Relaxed structures from a DFT study of AlHMe2 adsorbed on bare NiSi(010), in the setting Pnma, whose b is the shortest axis

They can include metastable forms and reference structures, such as a clean host or a free molecule. Learned potentials proposed many of the starting structures, and made any amorphous part.

A slab (AlC2H7Ni40Si40), relaxed in r2SCAN+rVV10 with the first 32 atoms held:
90
Lattice="10.1792 0 0 0 11.0949 0 0 0 28" pbc="T T F"
Si 4.181 0.468 5
Si 9.271 0.468 5
Si 1.636 2.305 5
Si 6.726 2.305 5
Ni 5.048 3.819 5
Ni 10.138 3.819 5
Ni 2.503 4.502 5
Ni 7.593 4.502 5
Si 4.181 6.016 5
Si 9.271 6.016 5
Si 1.636 7.853 5
Si 6.726 7.853 5
Ni 5.048 9.367 5
Ni 10.138 9.367 5
Ni 2.503 10.049 5
Ni 7.593 10.049 5
Ni 2.586 1.046 6.674
Ni 7.676 1.046 6.674
Ni 0.041 1.728 6.674
Ni 5.131 1.728 6.674
Si 3.453 3.242 6.674
Si 8.543 3.242 6.674
Si 0.908 5.079 6.674
Si 5.998 5.079 6.674
Ni 2.586 6.593 6.674
Ni 7.676 6.593 6.674
Ni 0.041 7.276 6.674
Ni 5.131 7.276 6.674
Si 3.453 8.79 6.674
Si 8.543 8.79 6.674
Si 0.908 10.627 6.674
Si 5.998 10.627 6.674
Si 9.257 5.843 8.197
Si 4.183 5.864 8.204
Si 1.649 8.018 8.198
Si 6.72 8.015 8.193
Ni 5.029 3.726 8.34
Ni 5.015 9.464 8.343
Si 4.179 0.58 8.44
Si 9.258 0.559 8.41
Si 1.625 2.213 8.421
Si 6.699 2.201 8.415
Ni 10.111 3.72 8.388
Ni 2.479 4.409 8.367
Ni 7.552 4.383 8.406
Ni 10.112 9.46 8.352
Ni 2.49 10.149 8.368
Ni 7.573 10.139 8.38
Ni 7.661 6.611 9.634
Ni 0.049 7.254 9.617
Ni 2.585 6.619 9.655
Ni 5.136 7.267 9.66
Si 5.924 5.137 9.924
Si 0.887 5.157 9.908
Si 3.437 8.736 9.92
Si 8.523 8.692 9.9
Ni 2.559 1.101 10.231
Ni 7.626 1.063 10.191
Ni 10.165 1.677 10.229
Si 3.556 3.342 10.188
Si 8.483 3.253 10.216
Si 0.962 10.551 10.16
Si 5.996 10.555 10.161
Ni 5.116 1.682 10.287
Ni 2.465 4.903 11.503
Ni 7.54 4.972 11.518
Ni 10.1 8.921 11.509
Ni 5.003 8.956 11.542
Si 1.581 2.74 11.573
Ni 10.044 4.143 11.56
Si 9.398 6.378 11.566
Si 4.185 6.456 11.557
Si 1.732 7.492 11.609
Si 6.814 7.472 11.595
Ni 2.44 9.709 11.614
Ni 7.514 9.68 11.57
Si 9.222 11.087 11.573
Si 4.136 0.058 11.681
Ni 5.022 4.207 11.767
Si 6.684 2.663 11.855
H 4.945 3.987 13.313
Al 6.045 5.517 13.366
C 7.177 1.969 13.541
H 8.265 1.929 13.633
H 6.786 0.957 13.666
H 6.78 2.596 14.342
C 6.247 5.966 15.244
H 6.895 6.833 15.381
H 5.276 6.191 15.692
H 6.68 5.129 15.798

A slab (AlC2H7Ni40Si40), relaxed in r2SCAN+rVV10 with the first 32 atoms held:
90
Lattice="10.1792 0 0 0 11.0949 0 0 0 28" pbc="T T F"
Si 4.181 0.468 5
Si 9.271 0.468 5
Si 1.636 2.305 5
Si 6.726 2.305 5
Ni 5.048 3.819 5
Ni 10.138 3.819 5
Ni 2.503 4.502 5
Ni 7.593 4.502 5
Si 4.181 6.016 5
Si 9.271 6.016 5
Si 1.636 7.853 5
Si 6.726 7.853 5
Ni 5.048 9.367 5
Ni 10.138 9.367 5
Ni 2.503 10.049 5
Ni 7.593 10.049 5
Ni 2.586 1.046 6.674
Ni 7.676 1.046 6.674
Ni 0.041 1.728 6.674
Ni 5.131 1.728 6.674
Si 3.453 3.242 6.674
Si 8.543 3.242 6.674
Si 0.908 5.079 6.674
Si 5.998 5.079 6.674
Ni 2.586 6.593 6.674
Ni 7.676 6.593 6.674
Ni 0.041 7.276 6.674
Ni 5.131 7.276 6.674
Si 3.453 8.79 6.674
Si 8.543 8.79 6.674
Si 0.908 10.627 6.674
Si 5.998 10.627 6.674
Si 4.178 5.849 8.199
Si 9.271 5.844 8.193
Si 1.635 8.023 8.198
Si 6.721 8.016 8.195
Si 4.167 0.568 8.417
Si 9.256 0.563 8.407
Si 1.628 2.217 8.407
Si 6.718 2.204 8.433
Ni 5.027 3.724 8.385
Ni 10.119 3.726 8.353
Ni 2.47 4.402 8.359
Ni 7.559 4.403 8.356
Ni 5.012 9.467 8.36
Ni 10.107 9.473 8.381
Ni 2.482 10.146 8.378
Ni 7.576 10.144 8.375
Ni 2.582 6.611 9.627
Ni 7.673 6.604 9.624
Ni 0.043 7.243 9.622
Ni 5.125 7.26 9.633
Si 0.893 5.138 9.922
Si 5.971 5.159 9.914
Si 3.416 8.706 9.927
Si 8.514 8.696 9.906
Ni 2.548 1.087 10.202
Ni 0.021 1.702 10.165
Ni 5.086 1.69 10.232
Si 3.413 3.297 10.198
Si 8.607 3.32 10.17
Si 0.908 10.588 10.199
Si 6.061 10.568 10.161
Ni 7.655 1.11 10.266
Ni 7.568 4.933 11.505
Ni 2.453 4.95 11.54
Ni 10.086 8.931 11.493
Ni 5.036 8.95 11.49
Si 4.131 0.009 11.565
Si 6.686 2.753 11.613
Ni 4.965 4.153 11.573
Ni 10.073 4.202 11.62
Si 4.274 6.388 11.578
Si 9.357 6.432 11.598
Si 1.706 7.449 11.584
Si 6.824 7.459 11.59
Ni 2.417 9.688 11.615
Ni 7.538 9.687 11.599
Si 9.234 0.088 11.699
Si 1.592 2.701 11.753
H 9.609 0.671 13.086
Al 0.863 1.651 13.887
H 1.838 10.367 13.893
H 9.2 3.42 14.298
C 1.845 0.114 14.602
H 2.895 0.346 14.802
C 9.905 2.862 14.925
H 0.341 3.604 15.446
H 1.399 10.841 15.532
H 9.322 2.328 15.681

A slab (AlC2H7Ni40Si40), relaxed in r2SCAN+rVV10 with the first 32 atoms held:
90
Lattice="10.1792 0 0 0 11.0949 0 0 0 28" pbc="T T F"
Si 4.181 0.468 5
Si 9.271 0.468 5
Si 1.636 2.305 5
Si 6.726 2.305 5
Ni 5.048 3.819 5
Ni 10.138 3.819 5
Ni 2.503 4.502 5
Ni 7.593 4.502 5
Si 4.181 6.016 5
Si 9.271 6.016 5
Si 1.636 7.853 5
Si 6.726 7.853 5
Ni 5.048 9.367 5
Ni 10.138 9.367 5
Ni 2.503 10.049 5
Ni 7.593 10.049 5
Ni 2.586 1.046 6.674
Ni 7.676 1.046 6.674
Ni 0.041 1.728 6.674
Ni 5.131 1.728 6.674
Si 3.453 3.242 6.674
Si 8.543 3.242 6.674
Si 0.908 5.079 6.674
Si 5.998 5.079 6.674
Ni 2.586 6.593 6.674
Ni 7.676 6.593 6.674
Ni 0.041 7.276 6.674
Ni 5.131 7.276 6.674
Si 3.453 8.79 6.674
Si 8.543 8.79 6.674
Si 0.908 10.627 6.674
Si 5.998 10.627 6.674
Si 4.178 5.85 8.199
Si 9.271 5.844 8.193
Si 1.635 8.023 8.198
Si 6.721 8.016 8.195
Si 4.167 0.568 8.417
Si 9.256 0.563 8.406
Si 1.628 2.217 8.407
Si 6.718 2.204 8.433
Ni 5.027 3.724 8.385
Ni 10.119 3.727 8.353
Ni 2.469 4.402 8.359
Ni 7.559 4.403 8.356
Ni 5.013 9.467 8.359
Ni 10.107 9.473 8.381
Ni 2.482 10.146 8.379
Ni 7.576 10.145 8.376
Ni 2.581 6.611 9.628
Ni 7.673 6.604 9.624
Ni 0.043 7.243 9.622
Ni 5.126 7.26 9.633
Si 0.893 5.137 9.923
Si 5.971 5.159 9.914
Si 3.417 8.706 9.925
Si 8.515 8.696 9.906
Ni 2.548 1.087 10.201
Ni 0.021 1.702 10.165
Ni 5.085 1.69 10.232
Si 3.414 3.297 10.197
Si 8.607 3.321 10.17
Si 0.907 10.588 10.198
Si 6.059 10.569 10.161
Ni 7.654 1.11 10.266
Ni 7.567 4.933 11.505
Ni 2.453 4.951 11.541
Ni 10.087 8.932 11.493
Ni 5.035 8.95 11.491
Si 4.13 0.01 11.568
Si 6.685 2.753 11.612
Ni 4.965 4.153 11.573
Ni 10.073 4.203 11.622
Si 4.274 6.388 11.578
Si 9.356 6.432 11.598
Si 1.707 7.45 11.585
Si 6.824 7.459 11.59
Ni 2.417 9.689 11.611
Ni 7.538 9.687 11.598
Si 9.233 0.088 11.698
Si 1.593 2.702 11.75
H 9.606 0.672 13.085
Al 0.842 1.676 13.887
H 1.838 10.405 13.948
H 9.179 3.46 14.224
C 1.829 0.163 14.643
H 2.875 0.41 14.847
C 9.857 2.901 14.879
H 0.278 3.641 15.418
H 9.241 2.375 15.615
H 1.379 10.904 15.575

A slab (AlC2H7Ni40Si40), relaxed in r2SCAN+rVV10 with the first 32 atoms held:
90
Lattice="10.1792 0 0 0 11.0949 0 0 0 28" pbc="T T F"
Si 4.181 0.468 5
Si 9.271 0.468 5
Si 1.636 2.305 5
Si 6.726 2.305 5
Ni 5.048 3.819 5
Ni 10.138 3.819 5
Ni 2.503 4.502 5
Ni 7.593 4.502 5
Si 4.181 6.016 5
Si 9.271 6.016 5
Si 1.636 7.853 5
Si 6.726 7.853 5
Ni 5.048 9.367 5
Ni 10.138 9.367 5
Ni 2.503 10.049 5
Ni 7.593 10.049 5
Ni 2.586 1.046 6.674
Ni 7.676 1.046 6.674
Ni 0.041 1.728 6.674
Ni 5.131 1.728 6.674
Si 3.453 3.242 6.674
Si 8.543 3.242 6.674
Si 0.908 5.079 6.674
Si 5.998 5.079 6.674
Ni 2.586 6.593 6.674
Ni 7.676 6.593 6.674
Ni 0.041 7.276 6.674
Ni 5.131 7.276 6.674
Si 3.453 8.79 6.674
Si 8.543 8.79 6.674
Si 0.908 10.627 6.674
Si 5.998 10.627 6.674
Si 4.183 5.858 8.202
Si 9.275 5.86 8.199
Si 1.617 8.011 8.197
Si 6.728 8.018 8.202
Ni 7.565 4.42 8.336
Si 4.17 0.569 8.419
Si 9.252 0.572 8.418
Si 1.634 2.2 8.438
Si 6.717 2.222 8.403
Ni 5.028 3.728 8.369
Ni 10.125 3.727 8.37
Ni 2.475 4.405 8.354
Ni 5.03 9.478 8.414
Ni 10.089 9.473 8.386
Ni 2.488 10.146 8.357
Ni 7.572 10.145 8.361
Ni 2.576 6.603 9.642
Ni 7.683 6.613 9.638
Ni 5.136 7.248 9.656
Ni 0.019 7.263 9.656
Si 5.99 5.143 9.911
Si 0.879 5.15 9.916
Si 3.393 8.698 9.882
Si 8.456 8.735 9.978
Ni 7.647 1.131 10.217
Ni 0 1.691 10.239
Ni 5.114 1.693 10.201
Si 3.488 3.307 10.168
Si 8.57 3.35 10.156
Si 0.986 10.573 10.155
Si 6.052 10.6 10.21
Ni 2.577 1.094 10.275
Ni 5.006 8.962 11.445
Ni 2.459 4.916 11.528
Ni 10.127 8.986 11.478
Si 9.22 0.015 11.56
Si 6.696 2.782 11.63
Ni 10.082 4.141 11.603
Ni 4.979 4.185 11.601
Ni 7.565 4.972 11.551
Si 4.245 6.388 11.586
Si 9.426 6.36 11.608
Si 6.771 7.379 11.573
Si 1.71 7.46 11.599
Ni 2.458 9.684 11.596
Si 1.607 2.717 11.66
Si 4.155 0.108 11.785
Ni 7.522 9.668 11.818
H 7.357 10.154 13.352
C 4.453 0.787 13.533
Al 5.997 9.074 13.531
H 4.103 1.821 13.593
H 5.515 0.789 13.802
H 3.9 0.194 14.268
H 4.524 8.257 15.447
C 5.519 8.696 15.372
H 6.233 7.988 15.802
H 5.545 9.603 15.981

A slab (AlC2H7Ni40Si40), relaxed in r2SCAN+rVV10 with the first 32 atoms held:
90
Lattice="10.1792 0 0 0 11.0949 0 0 0 28" pbc="T T F"
Si 4.181 0.468 5
Si 9.271 0.468 5
Si 1.636 2.305 5
Si 6.726 2.305 5
Ni 5.048 3.819 5
Ni 10.138 3.819 5
Ni 2.503 4.502 5
Ni 7.593 4.502 5
Si 4.181 6.016 5
Si 9.271 6.016 5
Si 1.636 7.853 5
Si 6.726 7.853 5
Ni 5.048 9.367 5
Ni 10.138 9.367 5
Ni 2.503 10.049 5
Ni 7.593 10.049 5
Ni 2.586 1.046 6.674
Ni 7.676 1.046 6.674
Ni 0.041 1.728 6.674
Ni 5.131 1.728 6.674
Si 3.453 3.242 6.674
Si 8.543 3.242 6.674
Si 0.908 5.079 6.674
Si 5.998 5.079 6.674
Ni 2.586 6.593 6.674
Ni 7.676 6.593 6.674
Ni 0.041 7.276 6.674
Ni 5.131 7.276 6.674
Si 3.453 8.79 6.674
Si 8.543 8.79 6.674
Si 0.908 10.627 6.674
Si 5.998 10.627 6.674
Si 4.174 5.844 8.194
Si 9.278 5.852 8.199
Si 1.638 8.016 8.196
Si 6.717 8.027 8.203
Ni 10.13 3.728 8.342
Ni 10.103 9.445 8.321
Si 9.252 0.546 8.402
Si 4.159 0.568 8.417
Si 1.64 2.194 8.44
Si 6.723 2.207 8.431
Ni 5.027 3.721 8.389
Ni 2.468 4.392 8.362
Ni 7.566 4.408 8.363
Ni 5.003 9.482 8.387
Ni 2.484 10.141 8.357
Ni 7.565 10.146 8.383
Ni 2.578 6.608 9.625
Ni 7.686 6.627 9.632
Ni 0.049 7.249 9.636
Ni 5.106 7.269 9.614
Si 0.887 5.135 9.923
Si 5.972 5.189 9.897
Si 8.555 8.737 9.924
Si 3.387 8.742 9.956
Ni 0.033 1.679 10.137
Si 0.909 10.528 10.141
Ni 5.083 1.695 10.2
Si 3.403 3.27 10.194
Si 8.65 3.315 10.159
Si 5.991 10.6 10.198
Ni 2.56 1.063 10.286
Ni 7.657 1.093 10.254
Si 6.695 2.788 11.523
Ni 4.962 4.164 11.542
Ni 2.457 4.926 11.533
Ni 7.578 4.934 11.473
Ni 5.02 8.949 11.484
Ni 10.087 4.201 11.638
Si 4.27 6.396 11.567
Si 9.363 6.433 11.603
Si 1.754 7.501 11.556
Si 6.825 7.514 11.564
Ni 10.108 8.919 11.551
Ni 7.546 9.741 11.578
Si 9.277 0.098 11.742
Ni 2.425 9.778 11.725
Si 4.197 0.078 11.844
Si 1.58 2.686 11.805
Al 1.224 0.456 13.09
H 2.291 10.078 13.224
C 4.694 0.761 13.534
H 5.783 0.845 13.581
H 4.268 1.75 13.716
H 4.368 0.076 14.319
C 1.162 0.778 15.026
H 0.455 1.579 15.254
H 2.14 1.07 15.416
H 0.843 10.968 15.55

A slab (AlC2H7Ni40Si40), relaxed in r2SCAN+rVV10 with the first 32 atoms held:
90
Lattice="10.1792 0 0 0 11.0949 0 0 0 28" pbc="T T F"
Si 4.181 0.468 5
Si 9.271 0.468 5
Si 1.636 2.305 5
Si 6.726 2.305 5
Ni 5.048 3.819 5
Ni 10.138 3.819 5
Ni 2.503 4.502 5
Ni 7.593 4.502 5
Si 4.181 6.016 5
Si 9.271 6.016 5
Si 1.636 7.853 5
Si 6.726 7.853 5
Ni 5.048 9.367 5
Ni 10.138 9.367 5
Ni 2.503 10.049 5
Ni 7.593 10.049 5
Ni 2.586 1.046 6.674
Ni 7.676 1.046 6.674
Ni 0.041 1.728 6.674
Ni 5.131 1.728 6.674
Si 3.453 3.242 6.674
Si 8.543 3.242 6.674
Si 0.908 5.079 6.674
Si 5.998 5.079 6.674
Ni 2.586 6.593 6.674
Ni 7.676 6.593 6.674
Ni 0.041 7.276 6.674
Ni 5.131 7.276 6.674
Si 3.453 8.79 6.674
Si 8.543 8.79 6.674
Si 0.908 10.627 6.674
Si 5.998 10.627 6.674
Si 4.172 5.842 8.203
Si 9.272 5.853 8.196
Si 1.629 8.025 8.195
Si 6.733 8.016 8.199
Ni 7.558 4.424 8.32
Ni 7.585 10.141 8.342
Si 4.178 0.567 8.43
Si 9.274 0.58 8.44
Si 1.614 2.206 8.417
Si 6.707 2.228 8.402
Ni 5.02 3.723 8.383
Ni 10.119 3.728 8.357
Ni 2.458 4.387 8.387
Ni 5.021 9.461 8.363
Ni 10.103 9.477 8.362
Ni 2.482 10.147 8.389
Ni 2.561 6.6 9.615
Ni 7.684 6.62 9.636
Ni 5.142 7.242 9.632
Ni 0.033 7.261 9.626
Si 6.01 5.132 9.924
Si 3.428 8.68 9.897
Si 8.521 8.735 9.923
Si 0.843 5.126 9.956
Ni 7.668 1.095 10.136
Si 8.544 3.34 10.141
Ni 2.538 1.079 10.2
Si 3.446 3.268 10.197
Si 0.857 10.599 10.194
Si 6.106 10.554 10.158
Ni 0.016 1.711 10.284
Ni 5.112 1.681 10.254
Ni 2.475 4.918 11.484
Ni 5.034 8.936 11.473
Ni 10.091 8.945 11.534
Ni 2.417 9.706 11.541
Si 4.151 11.081 11.523
Ni 5.001 4.127 11.577
Ni 7.563 4.948 11.551
Si 4.28 6.354 11.563
Si 9.387 6.367 11.556
Si 6.818 7.437 11.603
Si 1.725 7.474 11.567
Ni 7.542 9.669 11.638
Si 6.733 2.675 11.742
Ni 10.058 4.091 11.724
Si 9.214 0.091 11.806
Si 1.651 2.695 11.844
Al 8.858 2.319 13.094
H 9.926 3.792 13.224
C 2.146 2.009 13.533
H 3.234 1.918 13.581
H 1.713 1.022 13.715
H 1.825 2.696 14.319
C 8.79 2.013 15.032
H 8.106 1.194 15.266
H 9.774 1.757 15.433
H 8.441 2.915 15.543

A slab (AlC2H7Ni40Si40), relaxed in rev-vdW-DF2 with the first 32 atoms held:
90
Lattice="10.2708 0 0 0 11.1947 0 0 0 28.252" pbc="T T F"
Si 4.219 0.472 5.045
Si 9.354 0.472 5.045
Si 1.651 2.326 5.045
Si 6.787 2.326 5.045
Ni 5.093 3.853 5.045
Ni 10.229 3.853 5.045
Ni 2.526 4.543 5.045
Ni 7.661 4.543 5.045
Si 4.219 6.07 5.045
Si 9.354 6.07 5.045
Si 1.651 7.924 5.045
Si 6.787 7.924 5.045
Ni 5.093 9.451 5.045
Ni 10.229 9.451 5.045
Ni 2.526 10.139 5.045
Ni 7.661 10.139 5.045
Ni 2.609 1.055 6.734
Ni 7.745 1.055 6.734
Ni 0.041 1.744 6.734
Ni 5.177 1.744 6.734
Si 3.484 3.271 6.734
Si 8.62 3.271 6.734
Si 0.916 5.125 6.734
Si 6.052 5.125 6.734
Ni 2.609 6.652 6.734
Ni 7.745 6.652 6.734
Ni 0.041 7.341 6.734
Ni 5.177 7.341 6.734
Si 3.484 8.869 6.734
Si 8.62 8.869 6.734
Si 0.916 10.723 6.734
Si 6.052 10.723 6.734
Si 4.207 5.926 8.29
Si 9.342 5.921 8.282
Si 1.641 8.073 8.288
Si 6.77 8.062 8.286
Ni 5.071 3.77 8.448
Ni 10.208 3.774 8.421
Ni 2.496 4.449 8.428
Ni 7.627 4.45 8.422
Ni 5.06 9.543 8.423
Ni 2.503 10.225 8.444
Ni 7.64 10.223 8.444
Si 4.191 0.566 8.484
Si 9.322 0.562 8.473
Si 1.629 2.244 8.473
Si 6.764 2.229 8.501
Ni 10.199 9.553 8.451
Ni 0.042 7.306 9.749
Ni 2.607 6.677 9.759
Ni 7.739 6.666 9.757
Ni 5.173 7.318 9.77
Si 0.914 5.178 10.003
Si 6.038 5.186 10.002
Si 3.468 8.799 10.009
Si 8.6 8.784 9.992
Ni 0.017 1.722 10.232
Si 8.669 3.343 10.238
Si 6.102 10.67 10.23
Ni 2.571 1.095 10.27
Ni 7.721 1.115 10.338
Ni 5.133 1.707 10.299
Si 3.454 3.32 10.269
Si 0.918 10.69 10.271
Ni 2.475 4.941 11.642
Ni 7.635 4.925 11.615
Ni 5.081 9.086 11.602
Ni 10.178 9.055 11.598
Si 4.169 0.063 11.698
Si 6.746 2.728 11.74
Ni 5.021 4.149 11.668
Ni 10.168 4.201 11.694
Si 4.315 6.38 11.704
Si 9.44 6.433 11.718
Si 1.729 7.579 11.709
Si 6.885 7.585 11.719
Ni 2.451 9.817 11.69
Ni 7.608 9.814 11.682
Si 9.315 0.117 11.786
Si 1.601 2.688 11.834
H 9.704 0.713 13.179
Al 0.831 1.732 14.019
H 1.907 10.58 14.139
H 9.241 3.529 14.322
C 1.843 0.25 14.826
C 9.93 2.983 14.989
H 2.877 0.547 15.064
H 0.266 3.739 15.515
H 9.32 2.458 15.743
H 1.365 11.094 15.755

A slab (AlC2H7Ni40Si40), relaxed in vdW-DF2 with the first 32 atoms held:
90
Lattice="10.5823 0 0 0 11.5342 0 0 0 29.1088" pbc="T T F"
Si 4.347 0.486 5.198
Si 9.638 0.486 5.198
Si 1.701 2.396 5.198
Si 6.992 2.396 5.198
Ni 5.248 3.97 5.198
Ni 10.54 3.97 5.198
Ni 2.602 4.68 5.198
Ni 7.894 4.68 5.198
Si 4.347 6.254 5.198
Si 9.638 6.254 5.198
Si 1.701 8.164 5.198
Si 6.992 8.164 5.198
Ni 5.248 9.738 5.198
Ni 10.54 9.738 5.198
Ni 2.602 10.447 5.198
Ni 7.894 10.447 5.198
Ni 2.688 1.087 6.938
Ni 7.98 1.087 6.938
Ni 0.043 1.796 6.938
Ni 5.334 1.796 6.938
Si 3.59 3.37 6.938
Si 8.881 3.37 6.938
Si 0.944 5.28 6.938
Si 6.236 5.28 6.938
Ni 2.688 6.854 6.938
Ni 7.98 6.854 6.938
Ni 0.043 7.564 6.938
Ni 5.334 7.564 6.938
Si 3.59 9.138 6.938
Si 8.881 9.138 6.938
Si 0.944 11.048 6.938
Si 6.236 11.048 6.938
Si 4.312 0.476 8.648
Si 4.314 6.213 8.632
Si 9.602 6.21 8.622
Si 1.669 8.212 8.63
Si 6.949 8.193 8.624
Ni 5.248 9.775 8.649
Si 9.601 0.487 8.654
Si 1.673 2.407 8.653
Si 6.975 2.395 8.675
Ni 5.256 3.983 8.657
Ni 10.542 3.985 8.652
Ni 2.608 4.634 8.68
Ni 7.891 4.636 8.66
Ni 10.542 9.795 8.709
Ni 2.607 10.434 8.661
Ni 7.899 10.436 8.665
Si 0.961 5.344 10.349
Ni 2.664 6.909 10.334
Ni 7.933 6.879 10.317
Ni 0.004 7.513 10.32
Ni 5.305 7.503 10.343
Si 8.851 9.048 10.345
Ni 2.676 1.139 10.404
Ni 5.314 1.744 10.386
Ni 0.026 1.765 10.397
Si 3.596 3.302 10.43
Si 8.908 3.329 10.407
Si 6.242 5.313 10.369
Si 3.623 9.086 10.368
Si 0.972 11.138 10.443
Si 6.262 11.092 10.39
Ni 7.957 1.154 10.486
Ni 10.489 9.703 11.811
Ni 5.215 4.017 11.919
Ni 10.51 4.07 11.885
Ni 2.564 4.695 11.865
Ni 7.865 4.685 11.901
Ni 5.249 9.727 11.896
Ni 2.596 10.391 11.904
Ni 7.849 10.354 11.897
Si 4.326 6.159 12.04
Si 9.595 6.199 12.047
Si 1.675 8.261 12.017
Si 4.348 0.331 12.053
Si 9.593 0.312 12.067
Si 1.672 2.545 12.139
Si 6.952 2.546 12.11
Si 6.984 8.21 12.086
H 9.925 0.942 13.45
Al 0.863 1.74 14.409
H 1.876 10.876 14.581
H 9.774 3.708 14.818
C 1.708 0.174 15.271
C 10.461 3.121 15.433
H 2.685 0.45 15.685
H 0.587 3.823 15.889
H 1.09 11.342 16.098
H 9.884 2.663 16.243

A slab (AlC2H7Ni40Si40), relaxed in rev-vdW-DF2 with the first 32 atoms held:
90
Lattice="10.2708 0 0 0 11.1947 0 0 0 28.252" pbc="T T F"
Si 4.219 0.472 5.045
Si 9.354 0.472 5.045
Si 1.651 2.326 5.045
Si 6.787 2.326 5.045
Ni 5.093 3.853 5.045
Ni 10.229 3.853 5.045
Ni 2.526 4.543 5.045
Ni 7.661 4.543 5.045
Si 4.219 6.07 5.045
Si 9.354 6.07 5.045
Si 1.651 7.924 5.045
Si 6.787 7.924 5.045
Ni 5.093 9.451 5.045
Ni 10.229 9.451 5.045
Ni 2.526 10.139 5.045
Ni 7.661 10.139 5.045
Ni 2.609 1.055 6.734
Ni 7.745 1.055 6.734
Ni 0.041 1.744 6.734
Ni 5.177 1.744 6.734
Si 3.484 3.271 6.734
Si 8.62 3.271 6.734
Si 0.916 5.125 6.734
Si 6.052 5.125 6.734
Ni 2.609 6.652 6.734
Ni 7.745 6.652 6.734
Ni 0.041 7.341 6.734
Ni 5.177 7.341 6.734
Si 3.484 8.869 6.734
Si 8.62 8.869 6.734
Si 0.916 10.723 6.734
Si 6.052 10.723 6.734
Si 4.194 0.494 8.433
Si 9.361 0.513 8.445
Si 1.629 2.291 8.436
Si 6.761 2.312 8.416
Ni 5.071 3.825 8.428
Ni 10.22 3.824 8.398
Ni 7.646 4.517 8.405
Si 4.19 6.018 8.379
Si 9.337 6.015 8.357
Si 1.637 7.977 8.37
Si 6.774 7.967 8.363
Ni 5.074 9.468 8.406
Ni 10.212 9.502 8.433
Ni 2.505 10.168 8.433
Ni 7.656 10.169 8.392
Ni 2.496 4.499 8.456
Ni 2.578 6.672 10.002
Ni 7.742 6.664 9.986
Ni 0.013 7.346 9.952
Ni 5.186 7.305 9.987
Ni 7.751 1.074 10.083
Si 8.663 3.285 10.126
Si 6.086 5.124 10.078
Si 0.858 5.15 10.083
Si 3.487 8.812 10.053
Si 8.601 8.861 10.055
Si 6.111 10.701 10.106
Ni 2.587 1.079 10.169
Ni 0.065 1.744 10.211
Ni 5.17 1.707 10.155
Si 3.482 3.237 10.163
Si 0.883 10.759 10.18
Si 4.231 0.217 11.637
Ni 5.069 3.916 11.631
Ni 2.483 4.648 11.558
Ni 5.093 9.322 11.589
Ni 10.139 9.403 11.635
Ni 2.472 10.022 11.608
Si 6.784 2.426 11.75
Ni 7.669 4.588 11.661
Si 4.246 6.065 11.682
Si 9.365 6.156 11.702
Si 1.604 7.909 11.697
Si 6.838 7.86 11.745
Ni 7.613 10.034 11.661
Ni 10.187 3.977 11.81
Si 9.25 0.415 11.882
Si 1.668 2.51 11.906
Al 8.844 2.529 13.328
H 10.251 3.685 13.327
C 2.069 1.773 13.617
H 1.648 0.762 13.74
H 3.162 1.701 13.739
H 1.681 2.434 14.405
C 8.544 2.425 15.268
H 7.766 1.686 15.508
H 8.225 3.405 15.659
H 9.467 2.136 15.795

A slab (AlC2H7Ni40Si40), relaxed in vdW-DF2 with the first 32 atoms held:
90
Lattice="10.5823 0 0 0 11.5342 0 0 0 29.1088" pbc="T T F"
Si 4.347 0.486 5.198
Si 9.638 0.486 5.198
Si 1.701 2.396 5.198
Si 6.992 2.396 5.198
Ni 5.248 3.97 5.198
Ni 10.54 3.97 5.198
Ni 2.602 4.68 5.198
Ni 7.894 4.68 5.198
Si 4.347 6.254 5.198
Si 9.638 6.254 5.198
Si 1.701 8.164 5.198
Si 6.992 8.164 5.198
Ni 5.248 9.738 5.198
Ni 10.54 9.738 5.198
Ni 2.602 10.447 5.198
Ni 7.894 10.447 5.198
Ni 2.688 1.087 6.938
Ni 7.98 1.087 6.938
Ni 0.043 1.796 6.938
Ni 5.334 1.796 6.938
Si 3.59 3.37 6.938
Si 8.881 3.37 6.938
Si 0.944 5.28 6.938
Si 6.236 5.28 6.938
Ni 2.688 6.854 6.938
Ni 7.98 6.854 6.938
Ni 0.043 7.564 6.938
Ni 5.334 7.564 6.938
Si 3.59 9.138 6.938
Si 8.881 9.138 6.938
Si 0.944 11.048 6.938
Si 6.236 11.048 6.938
Si 6.963 2.412 8.642
Si 4.287 6.205 8.629
Si 9.611 6.203 8.615
Si 1.672 8.206 8.632
Si 6.958 8.214 8.604
Ni 7.905 10.444 8.637
Si 4.318 0.488 8.668
Si 9.634 0.493 8.674
Si 1.664 2.394 8.663
Ni 5.245 3.976 8.658
Ni 10.545 3.98 8.652
Ni 2.588 4.614 8.717
Ni 7.896 4.641 8.652
Ni 5.246 9.777 8.658
Ni 10.547 9.796 8.69
Ni 2.61 10.434 8.666
Si 6.255 5.327 10.34
Ni 7.946 6.907 10.283
Ni 0 7.531 10.305
Ni 5.302 7.502 10.309
Si 3.598 9.054 10.348
Si 8.88 9.091 10.34
Ni 2.669 1.14 10.422
Ni 7.985 1.139 10.351
Ni 5.341 1.739 10.438
Si 3.619 3.287 10.444
Si 8.93 3.339 10.405
Si 0.881 5.309 10.416
Ni 2.624 6.894 10.351
Si 0.943 11.133 10.444
Si 6.308 11.089 10.382
Ni 0.054 1.764 10.468
Ni 2.574 4.71 11.826
Ni 5.262 9.682 11.842
Ni 5.256 4.022 11.896
Ni 7.859 4.721 11.864
Ni 10.467 9.762 11.886
Ni 2.583 10.371 11.87
Ni 7.868 10.352 11.909
Si 4.364 0.254 11.975
Si 4.335 6.153 12.01
Si 9.588 6.235 12.01
Si 1.636 8.271 12.025
Si 7.019 2.532 12.133
Ni 10.455 4.055 12.122
Si 7 8.192 12.05
Si 9.538 0.4 12.199
Si 1.695 2.589 12.207
H 10.142 3.502 13.619
Al 8.959 2.261 13.83
C 2.064 1.867 13.955
H 1.663 0.859 14.088
H 3.143 1.825 14.119
H 1.632 2.531 14.708
C 8.662 2.114 15.778
H 7.954 1.312 16.006
H 8.259 3.048 16.181
H 9.598 1.9 16.302
